Relaxed surfaces of KGaS2 (I-42d)

Miller indices refer to the conventional cell with roughly a = 7.0 Å, c = 8.5 Å. A slab's termination, or an adsorbate's site, needn't be the most stable one. Unless it was free, the lattice is the bulk crystal's, which may come from another functional.

A (110) slab (6 Ga, 6 K and 12 S atoms), relaxed in r2SCAN:
24
Lattice="6.4544 0 0 -0.9533 6.3836 0 0 0 28.7229" pbc="T T F"
S 4.424 6.302 7.663
K 5.533 3.153 7.867
Ga 3.63 0.212 8.817
S 2.297 2.023 8.773
S 1.98 5.243 10.439
Ga 2.739 3.112 10.732
K -0.842 6.369 10.662
S 4.94 2.635 11.109
S 1.682 2.552 12.671
Ga 5.968 3.078 13.123
K 3.318 0.019 13.254
S 5.158 5.157 13.618
S 5.635 1.965 15.105
K 2.841 3.211 15.469
Ga 5.491 6.27 15.6
S 1.206 5.744 16.052
S 4.463 5.827 17.614
Ga 2.262 6.303 17.991
K -0.365 3.177 18.061
S 2.456 2.052 18.284
Ga 3.153 3.403 19.906
S 1.82 5.215 19.95
K 5.056 6.345 20.856
S 4.901 3.11 21.059

A (101) slab (6 Ga, 6 K and 12 S atoms), relaxed in r2SCAN with the first 8 atoms held:
24
Lattice="6.4544 0 0 2.7505 5.839 0 0 0 30.4146" pbc="T T F"
K 0.953 0.605 13.125
S 6.599 5.447 13.794
K 4.181 2.652 14.462
S 7.076 2.441 15.643
Ga 7.408 4.699 15.798
S 3.137 4.824 16.466
Ga 1.43 0.907 17.135
S 3.614 0.245 17.289
K 6.454 3.642 8.125
S 3.286 3.032 8.213
K 0.365 0.006 9.462
S 3.441 0.085 10.24
Ga 3.704 2.414 10.296
S 5.872 2.473 11.152
Ga 6.931 4.399 11.79
S 2.658 3.706 11.914
K 4.681 2.976 18.422
S 1.083 1.913 19.155
K 8.046 4.959 19.759
S 4.354 4.854 21.131
Ga 2.028 1.299 21.177
S 4.259 1.273 21.616
Ga 5.447 3.101 21.901
S 7.53 2.875 22.535

A (211) slab (8 Ga, 8 K and 16 S atoms), relaxed in r2SCAN with the first 13 atoms held:
32
Lattice="6.4544 0 0 1.7972 10.7515 0 0 0 27.0881" pbc="T T F"
K 2.751 7.29 11.409
S 5.646 6.092 11.493
S 6.123 2.565 11.604
S 4.458 10.593 11.94
Ga 0.477 0.493 12.135
Ga 6.454 4.447 12.86
S 2.184 4.223 13.502
K 5.978 8.401 13.586
K 3.704 1.604 14.312
S 0.145 0.407 14.396
S 2.419 7.631 14.507
S 5.411 4.908 14.843
Ga 3.227 5.559 15.038
K 2.184 8.656 7.74
S 3.332 1.182 8.398
K 6.558 2.088 8.516
S 1.616 5.668 8.633
S 5.202 8.33 8.659
Ga 6.359 6.623 9.468
Ga 5.507 10.37 9.885
K 3.109 3.373 10.6
S 7.681 9.902 10.596
Ga 2.768 9.496 15.743
S 4.986 9.179 16.316
K 0.661 2.798 16.614
S 2.773 5.321 17.255
Ga 6.288 10.679 17.267
S 3.456 1.843 17.397
K 6.538 6.84 17.824
S 1.825 9.961 17.793
Ga 4.241 3.877 18.097
S 5.971 4.142 19.22

A (100) slab (8 Ga, 8 K and 16 S atoms), relaxed in r2SCAN with the first 12 atoms held:
32
Lattice="6.9146 0 0 0 8.4268 0 0 0 29.3893" pbc="T T F"
K 3.457 0 12.966
K 0 2.107 12.966
Ga 3.457 4.213 12.966
Ga 0 6.32 12.966
S 5.186 5.267 14.03
S 2.393 3.16 14.695
S 1.064 7.373 14.695
S 5.186 1.053 15.359
Ga 0 0 16.423
Ga 3.457 2.107 16.423
K 0 4.213 16.423
K 3.457 6.32 16.423
S 0.756 6.54 8.079
S 5.405 0.993 8.402
K 3.747 6.562 9.036
K 0.342 3.748 9.254
Ga 0.189 8.074 9.458
Ga 3.97 1.672 9.898
S 1.887 1.125 10.378
S 4.671 3.332 11.185
S 5.948 7.699 11.413
S 1.75 5.285 11.855
S 1.707 1.071 17.534
S 4.424 3.485 17.976
S 5.701 7.546 18.204
S 1.57 5.339 19.012
Ga 6.402 5.885 19.491
Ga 3.268 3.861 19.931
K 3.115 7.961 20.136
K 6.625 2.349 20.353
S 4.967 5.206 20.988
S 2.701 2.326 21.31
